Relaxed crystal structures

BiIrSe (P213), relaxed in r2SCAN+D4:
{"group": "P2_13", "cell": {"a": 6.322}, "sites": [["Ir", "4a", 0.9865, 0.9865, 0.9865], ["Bi", "4a", 0.6299, 0.6299, 0.6299], ["Se", "4a", 0.3791, 0.3791, 0.3791]]}

BiIrSe3 (Pnma), relaxed in r2SCAN+D4:
{"group": "Pnma", "cell": {"a": 9.029, "b": 3.866, "c": 13.236}, "sites": [["Ir", "4c", 0.1676, 0.25, 0.0457], ["Bi", "4c", -0.0113, 0.25, 0.671], ["Se", "4c", 0.1712, 0.25, 0.4921], ["Se", "4c", 0.2984, 0.25, 0.209], ["Se", "4c", -0.0081, 0.25, 0.9001]]}

BiOSe (C2/m), relaxed in r2SCAN+D4:
{"group": "C2/m", "cell": {"a": 5.627, "b": 5.634, "c": 8.009, "beta": 106.04}, "sites": [["Bi", "4i", 0.2994, 0, 0.1631], ["Se", "4i", 0.8928, 0, 0.3524], ["O", "4g", 0, 0.2492, 0]]}
